Relaxed surfaces of Sc7Au6AgO14 (P63/m)

Miller indices refer to the conventional cell with roughly a = 8.5 Å, c = 12.2 Å. A slab's termination, or an adsorbate's site, needn't be the most stable one. Unless it was free, the lattice is the bulk crystal's, which may come from another functional.

A (11-20) slab (6 Ag, 36 Au, 84 O and 42 Sc atoms), relaxed in r2SCAN:
168
Lattice="12.2221 0 0 0 14.7979 0 0 0 28.3296" pbc="T T F"
O 7.135 14.364 7.547
O 11.198 14.364 7.547
Au 9.167 14.387 7.577
O 7.147 2.837 8.088
Au 9.167 2.833 8.112
O 11.186 2.837 8.088
Sc 0.06 12.808 8.248
Sc 6.051 12.808 8.248
O 1.049 11.118 8.613
Au 3.056 11.139 8.648
O 5.062 11.118 8.613
Sc 6.451 1.094 8.736
Sc 11.882 1.094 8.736
O 7.137 5.96 8.737
O 11.196 5.96 8.737
Au 9.167 5.96 8.75
Sc 6.353 4.211 9.342
Sc 11.98 4.211 9.342
O 1.024 14.237 9.284
Au 3.056 14.226 9.326
O 5.087 14.237 9.284
O 7.154 9.131 9.408
Au 9.167 9.131 9.418
O 11.179 9.131 9.408
O 0.906 2.46 9.849
O 5.205 2.46 9.849
Sc 6.373 7.369 9.927
Sc 11.96 7.369 9.927
O 7.029 12.367 9.895
O 11.304 12.367 9.895
Ag 9.167 12.327 10.044
Ag 3.056 2.439 10.072
Sc 0.091 10.508 10.34
Sc 6.02 10.508 10.34
O 1.012 5.62 10.44
O 5.099 5.62 10.44
Au 3.056 5.601 10.497
O 7.144 0.672 10.597
Au 9.167 0.661 10.612
O 11.189 0.672 10.597
O 1.021 8.735 11.061
Au 3.056 8.742 11.107
O 5.09 8.735 11.061
O 7.127 3.887 11.2
Au 9.167 3.884 11.224
O 11.206 3.887 11.2
Sc 0.06 13.712 11.165
Sc 6.051 13.712 11.165
Sc 0.058 2.122 11.721
Sc 6.053 2.122 11.721
O 1.029 11.961 11.738
O 5.082 11.961 11.738
O 7.125 6.999 11.78
Au 9.167 6.994 11.801
O 11.208 6.999 11.78
Au 3.056 11.953 11.766
O 7.113 10.224 12.277
Au 9.167 10.235 12.293
O 11.221 10.224 12.277
O 1.025 0.354 12.356
Au 3.056 0.354 12.364
O 5.086 0.354 12.356
Sc 0.128 5.298 12.357
Sc 5.983 5.298 12.357
Sc 0.015 8.492 12.928
Sc 6.096 8.492 12.928
O 7.117 13.392 12.935
Au 9.167 13.387 12.932
O 11.216 13.392 12.935
O 1.036 3.5 12.953
Au 3.056 3.501 12.956
O 5.075 3.5 12.953
Sc 6.113 11.591 13.528
Sc 12.22 11.591 13.528
O 7.113 1.767 13.56
Au 9.167 1.777 13.568
O 11.22 1.767 13.56
O 1.029 6.732 13.578
Au 3.056 6.738 13.581
O 5.083 6.732 13.578
Ag 9.167 4.927 14.145
Sc 0 0 14.165
Sc 6.111 0 14.165
O 7.032 4.939 14.151
O 11.301 4.939 14.151
O 0.921 9.859 14.179
Ag 3.056 9.87 14.185
O 5.19 9.859 14.179
Au 9.167 8.06 14.749
Sc 0.002 3.207 14.801
Sc 6.109 3.207 14.801
O 7.14 8.066 14.752
O 11.194 8.066 14.752
O 1.002 13.03 14.769
Au 3.056 13.021 14.761
O 5.109 13.03 14.769
O 1.006 1.406 15.395
Au 3.056 1.411 15.397
O 5.105 1.406 15.395
Sc 6.126 6.306 15.402
Sc 12.207 6.306 15.402
O 7.147 11.298 15.376
Au 9.167 11.297 15.373
O 11.186 11.298 15.376
Au 3.056 4.563 16.036
Sc 6.239 9.5 15.973
Sc 12.094 9.5 15.973
O 7.136 14.444 15.973
Au 9.167 14.444 15.966
O 11.197 14.444 15.973
O 1.002 4.574 16.052
O 5.109 4.574 16.052
O 1.014 7.799 16.55
Au 3.056 7.804 16.529
O 5.097 7.799 16.55
O 7.14 2.837 16.591
Au 9.167 2.845 16.564
O 11.193 2.837 16.591
Sc 6.169 12.676 16.608
Sc 12.164 12.676 16.608
O 1.016 10.911 17.13
Au 3.056 10.914 17.106
O 5.095 10.911 17.13
Sc 6.171 1.086 17.164
Sc 12.162 1.086 17.164
Au 9.167 6.056 17.223
O 7.132 6.063 17.268
O 11.201 6.063 17.268
O 1.033 14.126 17.732
Au 3.056 14.137 17.717
O 5.078 14.126 17.732
Au 9.167 9.197 17.832
O 7.123 9.178 17.89
O 11.21 9.178 17.89
Sc 6.202 4.29 17.989
Sc 12.131 4.29 17.989
Ag 3.056 2.471 18.285
Ag 9.167 12.359 18.257
O 0.918 2.431 18.434
O 5.193 2.431 18.434
Sc 0.262 7.429 18.403
Sc 5.849 7.429 18.403
O 7.017 12.338 18.481
O 11.316 12.338 18.481
O 1.043 5.667 18.922
Au 3.056 5.667 18.912
O 5.068 5.667 18.922
O 7.135 0.561 19.046
Au 9.167 0.572 19.003
O 11.198 0.561 19.046
Sc 0.242 10.587 18.988
Sc 5.869 10.587 18.988
O 1.026 8.838 19.593
Au 3.056 8.838 19.58
O 5.085 8.838 19.593
Sc 0.34 13.704 19.594
Sc 5.771 13.704 19.594
O 7.16 3.68 19.717
Au 9.167 3.659 19.682
O 11.173 3.68 19.717
Sc 6.171 1.99 20.081
Sc 12.162 1.99 20.081
O 1.036 11.961 20.241
Au 3.056 11.965 20.218
O 5.075 11.961 20.241
O 1.024 0.434 20.783
Au 3.056 0.411 20.752
O 5.087 0.434 20.783

A (10-10) slab (4 Ag, 24 Au, 56 O and 28 Sc atoms), relaxed in r2SCAN with the first 48 atoms held:
112
Lattice="8.5436 0 0 0 12.2221 0 0 0 29.4028" pbc="T T F"
O 1.247 7.132 11.714
Au 1.255 9.167 11.717
O 1.247 11.201 11.714
Sc 7.945 6.135 12.034
Sc 7.945 12.198 12.034
O 6.134 1.021 12.386
Au 6.14 3.056 12.379
O 6.134 5.09 12.386
O 4.272 7.038 12.75
Ag 4.272 9.167 12.75
O 4.272 11.295 12.75
Sc 2.457 0.024 13.107
Sc 2.457 6.087 13.107
Au 0.6 3.056 13.443
O 0.601 1.011 13.452
O 0.601 5.1 13.452
O 7.316 7.122 13.814
Au 7.307 9.167 13.81
O 7.316 11.211 13.814
Sc 5.488 0.024 14.144
Sc 5.488 6.087 14.144
O 3.656 1.021 14.545
O 3.656 5.09 14.545
Au 3.659 3.056 14.554
Au 1.836 9.167 14.849
O 1.829 7.122 14.855
O 1.829 11.211 14.855
Sc 0 0 15.217
Sc 0 6.111 15.217
O 6.715 1.011 15.579
Au 6.708 3.056 15.584
O 6.715 5.1 15.579
O 4.887 7.132 15.888
Au 4.885 9.167 15.879
O 4.887 11.201 15.888
Sc 3.056 6.135 16.289
Sc 3.056 12.198 16.289
O 1.228 1.011 16.619
Au 1.236 3.056 16.623
O 1.228 5.1 16.619
O 7.943 7.122 16.981
Au 7.944 9.167 16.99
O 7.943 11.211 16.981
Sc 6.087 6.135 17.327
Sc 6.087 12.198 17.327
O 4.272 0.927 17.683
Ag 4.272 3.056 17.683
O 4.272 5.184 17.683
O 5.984 7.13 7.509
Au 6.007 9.167 7.531
O 5.984 11.203 7.509
Sc 4.32 6.115 8.023
Sc 4.32 12.218 8.023
O 2.639 1.044 8.209
Au 2.615 3.056 8.245
O 2.639 5.067 8.209
O 0.582 7.165 8.595
Au 0.557 9.167 8.617
O 0.582 11.168 8.595
Sc 7.31 6.458 8.924
Sc 7.31 11.875 8.924
O 5.568 1.011 9.223
O 5.568 5.1 9.223
Au 5.551 3.056 9.27
O 3.67 7.118 9.616
Au 3.664 9.167 9.635
O 3.67 11.215 9.616
Sc 1.753 0.064 9.812
Sc 1.753 6.047 9.812
O 8.455 0.923 10.226
O 8.455 5.188 10.226
Ag 8.463 3.056 10.344
O 6.63 7.151 10.71
Au 6.625 9.167 10.734
O 6.63 11.182 10.71
Sc 4.841 0.084 11.053
Sc 4.841 6.027 11.053
O 3.01 1.03 11.333
Au 3 3.056 11.348
O 3.01 5.081 11.333
O 2.429 7.141 18.033
Au 2.429 9.167 18.014
O 2.429 11.192 18.033
Sc 0.631 6.148 18.35
Sc 0.631 12.185 18.35
Au 7.348 3.056 18.63
O 7.353 1.041 18.652
O 7.353 5.07 18.652
O 5.607 7.129 19.184
Au 5.615 9.167 19.158
O 5.607 11.204 19.184
Sc 3.734 6.218 19.547
Sc 3.734 12.115 19.547
O 1.865 1.026 19.746
Au 1.871 3.056 19.738
O 1.865 5.085 19.746
Ag 0.044 9.167 19.894
O 8.492 7.016 20.148
O 8.492 11.317 20.148
Sc 6.749 0.352 20.465
Sc 6.749 5.759 20.465
O 4.906 1.049 20.723
Au 4.921 3.056 20.699
O 4.906 5.062 20.723
Au 2.817 9.167 21.136
O 2.818 7.159 21.168
O 2.818 11.174 21.168
Sc 1.176 0.065 21.352
Sc 1.176 6.046 21.352
O 8.025 1.029 21.908
Au 8.015 3.056 21.876
O 8.025 5.082 21.908
